Relaxed structures from a DFT study of SiH2Cl2 adsorbed on Si-terminated C54-TiSi2(111) precovered with 8.8 Si per nm²

They can include metastable forms and reference structures, such as a clean host or a free molecule. Learned potentials proposed many of the starting structures, and made any amorphous part.

A slab (Cl2H2Si61Ti24), relaxed in rev-vdW-DF2 with the first 30 atoms held:
89
Lattice="11.8869 0 0 -3.2621 11.4608 0 0 0 25" pbc="T T F"
Si 0.07 2.651 6
Si 6.014 2.651 6
Si 2.945 6.471 6
Si 8.889 6.471 6
Si -0.123 10.292 6
Si 5.82 10.292 6
Si 3.042 1.896 6.934
Si 8.986 1.896 6.934
Si -0.026 5.716 6.934
Si 5.917 5.716 6.934
Si 2.849 9.536 6.934
Si 8.792 9.536 6.934
Ti 5.072 0.384 7.256
Ti 11.016 0.384 7.256
Ti 2.004 4.204 7.256
Ti 7.947 4.204 7.256
Ti -1.065 8.024 7.256
Ti 4.879 8.024 7.256
Ti -0.968 3.448 8.19
Ti 4.975 3.448 8.19
Ti 1.907 7.269 8.19
Ti 7.85 7.269 8.19
Ti -1.162 11.089 8.19
Ti 4.782 11.089 8.19
Si 1.062 1.936 8.512
Si 7.005 1.936 8.512
Si 3.937 5.757 8.512
Si 9.88 5.757 8.512
Si 0.868 9.577 8.512
Si 6.812 9.577 8.512
Si 4.015 1.183 9.428
Si 9.96 1.183 9.429
Si 0.948 5.003 9.428
Si 6.891 5.004 9.427
Si -2.12 8.824 9.427
Si 3.823 8.824 9.428
Si 2.915 3.441 9.702
Si 8.857 3.442 9.701
Si -0.154 7.261 9.701
Si 5.789 7.261 9.701
Si 2.721 11.082 9.703
Si 8.665 11.082 9.703
Si -0.039 2.655 10.685
Si 5.903 2.654 10.684
Si 2.835 6.475 10.683
Si 8.778 6.474 10.683
Si -0.235 10.295 10.683
Si 5.709 10.295 10.685
Ti 2.023 1.16 10.992
Ti 7.967 1.16 10.992
Ti -1.045 4.981 10.99
Ti 4.898 4.98 10.991
Ti 1.83 8.8 10.991
Ti 7.773 8.799 10.987
Ti 4.931 0.385 11.933
Ti 10.875 0.387 11.931
Ti 1.864 4.205 11.932
Ti 7.806 4.206 11.931
Ti -1.203 8.025 11.928
Ti 4.737 8.024 11.931
Si 3.924 2.742 12.175
Si 9.866 2.745 12.17
Si 0.857 6.562 12.172
Si 6.798 6.563 12.173
Si -2.216 10.382 12.174
Si 3.73 10.383 12.178
Si 0.955 1.891 13.206
Si 6.896 1.894 13.201
Si 3.83 5.713 13.201
Si 9.771 5.714 13.199
Si 0.764 9.534 13.201
Si 6.707 9.531 13.195
Si 2.865 0.421 13.573
Si 8.807 0.424 13.563
Si -0.201 4.25 13.566
Si 5.741 4.244 13.569
Si 2.673 8.064 13.569
Si 8.619 8.062 13.565
Si 4.8 1.963 14.347
Si 10.739 1.979 14.341
Si 1.733 5.784 14.345
Si 7.675 5.787 14.346
Si -1.332 9.594 14.339
Si 4.614 9.601 14.349
H 7.773 10.74 15.622
Si 7.891 10.605 17.096
Cl 8.06 8.601 17.53
Cl 0.955 0.152 17.696
H 6.722 11.152 17.825

A slab (Cl2H2Si61Ti24), relaxed in rev-vdW-DF2 with the first 30 atoms held:
89
Lattice="11.8869 0 0 -3.2621 11.4608 0 0 0 25" pbc="T T F"
Si 0.07 2.651 6
Si 6.014 2.651 6
Si 2.945 6.471 6
Si 8.889 6.471 6
Si -0.123 10.292 6
Si 5.82 10.292 6
Si 3.042 1.896 6.934
Si 8.986 1.896 6.934
Si -0.026 5.716 6.934
Si 5.917 5.716 6.934
Si 2.849 9.536 6.934
Si 8.792 9.536 6.934
Ti 5.072 0.384 7.256
Ti 11.016 0.384 7.256
Ti 2.004 4.204 7.256
Ti 7.947 4.204 7.256
Ti -1.065 8.024 7.256
Ti 4.879 8.024 7.256
Ti -0.968 3.448 8.19
Ti 4.975 3.448 8.19
Ti 1.907 7.269 8.19
Ti 7.85 7.269 8.19
Ti -1.162 11.089 8.19
Ti 4.782 11.089 8.19
Si 1.062 1.936 8.512
Si 7.005 1.936 8.512
Si 3.937 5.757 8.512
Si 9.88 5.757 8.512
Si 0.868 9.577 8.512
Si 6.812 9.577 8.512
Si 4.016 1.183 9.428
Si 9.96 1.183 9.428
Si 0.948 5.003 9.428
Si 6.891 5.004 9.427
Si -2.121 8.825 9.428
Si 3.823 8.824 9.428
Si 2.914 3.442 9.702
Si 8.857 3.441 9.702
Si -0.154 7.261 9.701
Si 5.789 7.262 9.702
Si 2.72 11.083 9.702
Si 8.665 11.082 9.703
Si -0.039 2.655 10.684
Si 5.904 2.654 10.684
Si 2.835 6.474 10.684
Si 8.778 6.475 10.682
Si -0.234 10.296 10.682
Si 5.71 10.295 10.685
Ti 2.023 1.16 10.991
Ti 7.968 1.16 10.992
Ti -1.046 4.98 10.99
Ti 4.898 4.98 10.991
Ti 1.829 8.8 10.989
Ti 7.774 8.8 10.992
Ti 4.931 0.385 11.932
Ti 10.876 0.386 11.933
Ti 1.863 4.205 11.933
Ti 7.807 4.206 11.931
Ti -1.204 8.026 11.929
Ti 4.738 8.026 11.932
Si 3.923 2.742 12.174
Si 9.868 2.744 12.17
Si 0.855 6.562 12.173
Si 6.799 6.563 12.171
Si -2.212 10.383 12.174
Si 3.729 10.383 12.171
Si 0.955 1.893 13.204
Si 6.899 1.892 13.201
Si 3.832 5.714 13.201
Si 9.776 5.718 13.202
Si 0.762 9.535 13.197
Si 6.706 9.535 13.201
Si 2.863 0.421 13.57
Si 8.812 0.425 13.572
Si -0.204 4.246 13.567
Si 5.74 4.24 13.567
Si 2.669 8.063 13.565
Si 8.619 8.067 13.566
Si 4.802 1.962 14.344
Si 10.742 1.969 14.342
Si 1.734 5.784 14.345
Si 7.675 5.778 14.338
Si -1.333 9.603 14.344
Si 4.603 9.607 14.341
H 6.507 7.998 16.477
Cl 7.68 10.617 16.877
Cl 9.191 7.671 17.513
Si 7.388 8.664 17.467
H 6.829 8.677 18.839

A slab (Cl2H2Si61Ti24), relaxed in rev-vdW-DF2 with the first 30 atoms held:
89
Lattice="11.8869 0 0 -3.2621 11.4608 0 0 0 25" pbc="T T F"
Si 0.07 2.651 6
Si 6.014 2.651 6
Si 2.945 6.471 6
Si 8.889 6.471 6
Si -0.123 10.292 6
Si 5.82 10.292 6
Si 3.042 1.896 6.934
Si 8.986 1.896 6.934
Si -0.026 5.716 6.934
Si 5.917 5.716 6.934
Si 2.849 9.536 6.934
Si 8.792 9.536 6.934
Ti 5.072 0.384 7.256
Ti 11.016 0.384 7.256
Ti 2.004 4.204 7.256
Ti 7.947 4.204 7.256
Ti -1.065 8.024 7.256
Ti 4.879 8.024 7.256
Ti -0.968 3.448 8.19
Ti 4.975 3.448 8.19
Ti 1.907 7.269 8.19
Ti 7.85 7.269 8.19
Ti -1.162 11.089 8.19
Ti 4.782 11.089 8.19
Si 1.062 1.936 8.512
Si 7.005 1.936 8.512
Si 3.937 5.757 8.512
Si 9.88 5.757 8.512
Si 0.868 9.577 8.512
Si 6.812 9.577 8.512
Si 4.016 1.183 9.428
Si 9.96 1.184 9.427
Si 0.947 5.003 9.428
Si 6.891 5.004 9.428
Si -2.12 8.824 9.428
Si 3.822 8.824 9.427
Si 2.915 3.442 9.703
Si 8.859 3.442 9.703
Si -0.154 7.261 9.702
Si 5.789 7.262 9.701
Si 2.721 11.082 9.702
Si 8.665 11.082 9.701
Si -0.041 2.655 10.683
Si 5.903 2.654 10.685
Si 2.835 6.474 10.684
Si 8.779 6.476 10.685
Si -0.233 10.295 10.683
Si 5.709 10.294 10.683
Ti 2.024 1.16 10.991
Ti 7.967 1.159 10.987
Ti -1.045 4.98 10.992
Ti 4.898 4.98 10.992
Ti 1.83 8.8 10.991
Ti 7.774 8.802 10.99
Ti 4.931 0.384 11.931
Ti 10.877 0.385 11.928
Ti 1.862 4.205 11.933
Ti 7.806 4.207 11.931
Ti -1.204 8.025 11.932
Ti 4.737 8.026 11.932
Si 3.924 2.742 12.178
Si 9.865 2.741 12.174
Si 0.855 6.562 12.175
Si 6.798 6.565 12.169
Si -2.212 10.383 12.172
Si 3.729 10.383 12.174
Si 0.959 1.894 13.201
Si 6.901 1.891 13.195
Si 3.828 5.714 13.201
Si 9.773 5.711 13.206
Si 0.762 9.534 13.201
Si 6.703 9.535 13.199
Si 2.867 0.423 13.569
Si 8.812 0.421 13.565
Si -0.204 4.241 13.573
Si 5.739 4.245 13.563
Si 2.672 8.065 13.57
Si 8.617 8.07 13.566
Si 4.807 1.961 14.35
Si 10.749 1.953 14.338
Si 1.731 5.783 14.347
Si 7.67 5.8 14.34
Si -1.335 9.604 14.345
Si 4.607 9.607 14.346
H 7.981 3.103 15.613
Si 8.12 3.004 17.087
Cl 8.325 1.013 17.563
Cl 9.801 4.051 17.643
H 6.953 3.551 17.82

A slab (Cl2H2Si61Ti24), relaxed in rev-vdW-DF2 with the first 30 atoms held:
89
Lattice="11.8869 0 0 -3.2621 11.4608 0 0 0 25" pbc="T T F"
Si 0.07 2.651 6
Si 6.014 2.651 6
Si 2.945 6.471 6
Si 8.889 6.471 6
Si -0.123 10.292 6
Si 5.82 10.292 6
Si 3.042 1.896 6.934
Si 8.986 1.896 6.934
Si -0.026 5.716 6.934
Si 5.917 5.716 6.934
Si 2.849 9.536 6.934
Si 8.792 9.536 6.934
Ti 5.072 0.384 7.256
Ti 11.016 0.384 7.256
Ti 2.004 4.204 7.256
Ti 7.947 4.204 7.256
Ti -1.065 8.024 7.256
Ti 4.879 8.024 7.256
Ti -0.968 3.448 8.19
Ti 4.975 3.448 8.19
Ti 1.907 7.269 8.19
Ti 7.85 7.269 8.19
Ti -1.162 11.089 8.19
Ti 4.782 11.089 8.19
Si 1.062 1.936 8.512
Si 7.005 1.936 8.512
Si 3.937 5.757 8.512
Si 9.88 5.757 8.512
Si 0.868 9.577 8.512
Si 6.812 9.577 8.512
Si 4.015 1.184 9.427
Si 9.96 1.183 9.428
Si 0.948 5.004 9.428
Si 6.891 5.004 9.427
Si -2.121 8.824 9.428
Si 3.822 8.825 9.427
Si 2.914 3.442 9.703
Si 8.858 3.441 9.701
Si -0.154 7.262 9.702
Si 5.789 7.262 9.702
Si 2.72 11.083 9.7
Si 8.665 11.082 9.704
Si -0.038 2.655 10.685
Si 5.903 2.654 10.683
Si 2.835 6.475 10.685
Si 8.778 6.474 10.682
Si -0.235 10.294 10.684
Si 5.712 10.296 10.682
Ti 2.023 1.16 10.993
Ti 7.968 1.16 10.99
Ti -1.045 4.98 10.989
Ti 4.898 4.979 10.992
Ti 1.83 8.8 10.99
Ti 7.773 8.8 10.992
Ti 4.931 0.385 11.932
Ti 10.875 0.385 11.934
Ti 1.865 4.206 11.934
Ti 7.807 4.205 11.929
Ti -1.206 8.025 11.93
Ti 4.739 8.027 11.932
Si 3.924 2.742 12.174
Si 9.868 2.743 12.171
Si 0.854 6.563 12.174
Si 6.798 6.562 12.173
Si -2.215 10.382 12.178
Si 3.731 10.385 12.163
Si 0.956 1.893 13.204
Si 6.899 1.894 13.2
Si 3.834 5.716 13.203
Si 9.776 5.715 13.198
Si 0.761 9.533 13.197
Si 6.704 9.535 13.204
Si 2.865 0.421 13.57
Si 8.81 0.426 13.572
Si -0.204 4.245 13.566
Si 5.743 4.244 13.57
Si 2.672 8.064 13.57
Si 8.613 8.063 13.563
Si 4.802 1.963 14.343
Si 10.743 1.969 14.343
Si 1.735 5.785 14.345
Si 7.679 5.776 14.34
Si -1.332 9.601 14.348
Si 4.596 9.611 14.329
H 8.791 7.953 16.86
Cl 7.58 10.584 16.888
Cl 5.935 7.655 17.216
Si 7.7 8.648 17.584
H 7.904 8.701 19.05

A slab (Cl2H2Si61Ti24), relaxed in rev-vdW-DF2 with the first 30 atoms held:
89
Lattice="11.8869 0 0 -3.2621 11.4608 0 0 0 25" pbc="T T F"
Si 0.07 2.651 6
Si 6.014 2.651 6
Si 2.945 6.471 6
Si 8.889 6.471 6
Si -0.123 10.292 6
Si 5.82 10.292 6
Si 3.042 1.896 6.934
Si 8.986 1.896 6.934
Si -0.026 5.716 6.934
Si 5.917 5.716 6.934
Si 2.849 9.536 6.934
Si 8.792 9.536 6.934
Ti 5.072 0.384 7.256
Ti 11.016 0.384 7.256
Ti 2.004 4.204 7.256
Ti 7.947 4.204 7.256
Ti -1.065 8.024 7.256
Ti 4.879 8.024 7.256
Ti -0.968 3.448 8.19
Ti 4.975 3.448 8.19
Ti 1.907 7.269 8.19
Ti 7.85 7.269 8.19
Ti -1.162 11.089 8.19
Ti 4.782 11.089 8.19
Si 1.062 1.936 8.512
Si 7.005 1.936 8.512
Si 3.937 5.757 8.512
Si 9.88 5.757 8.512
Si 0.868 9.577 8.512
Si 6.812 9.577 8.512
Si 4.017 1.183 9.428
Si 9.959 1.184 9.427
Si 0.948 5.004 9.427
Si 6.891 5.004 9.428
Si -2.121 8.824 9.428
Si 3.822 8.824 9.428
Si 2.915 3.441 9.701
Si 8.858 3.441 9.702
Si -0.153 7.262 9.703
Si 5.789 7.262 9.703
Si 2.721 11.082 9.702
Si 8.664 11.082 9.701
Si -0.041 2.654 10.683
Si 5.904 2.655 10.683
Si 2.834 6.475 10.683
Si 8.778 6.474 10.685
Si -0.233 10.296 10.685
Si 5.709 10.295 10.684
Ti 2.024 1.161 10.99
Ti 7.967 1.16 10.991
Ti -1.045 4.979 10.987
Ti 4.898 4.98 10.991
Ti 1.83 8.8 10.993
Ti 7.773 8.8 10.992
Ti 4.933 0.385 11.932
Ti 10.874 0.386 11.931
Ti 1.865 4.205 11.928
Ti 7.806 4.204 11.931
Ti -1.206 8.027 11.931
Ti 4.737 8.025 11.933
Si 3.925 2.742 12.172
Si 9.866 2.743 12.174
Si 0.853 6.561 12.174
Si 6.799 6.563 12.178
Si -2.215 10.386 12.169
Si 3.73 10.382 12.175
Si 0.953 1.894 13.199
Si 6.899 1.894 13.201
Si 3.833 5.714 13.202
Si 9.775 5.711 13.194
Si 0.761 9.532 13.206
Si 6.702 9.535 13.201
Si 2.867 0.43 13.566
Si 8.809 0.424 13.57
Si -0.2 4.241 13.565
Si 5.741 4.244 13.57
Si 2.67 8.062 13.573
Si 8.613 8.065 13.562
Si 4.802 1.964 14.345
Si 10.744 1.967 14.346
Si 1.736 5.774 14.34
Si 7.682 5.781 14.349
Si -1.342 9.62 14.34
Si 4.606 9.604 14.347
H -1.035 6.92 15.593
Si -0.963 6.806 17.071
Cl -0.805 4.809 17.537
Cl 0.706 7.824 17.707
H 9.733 7.362 17.757
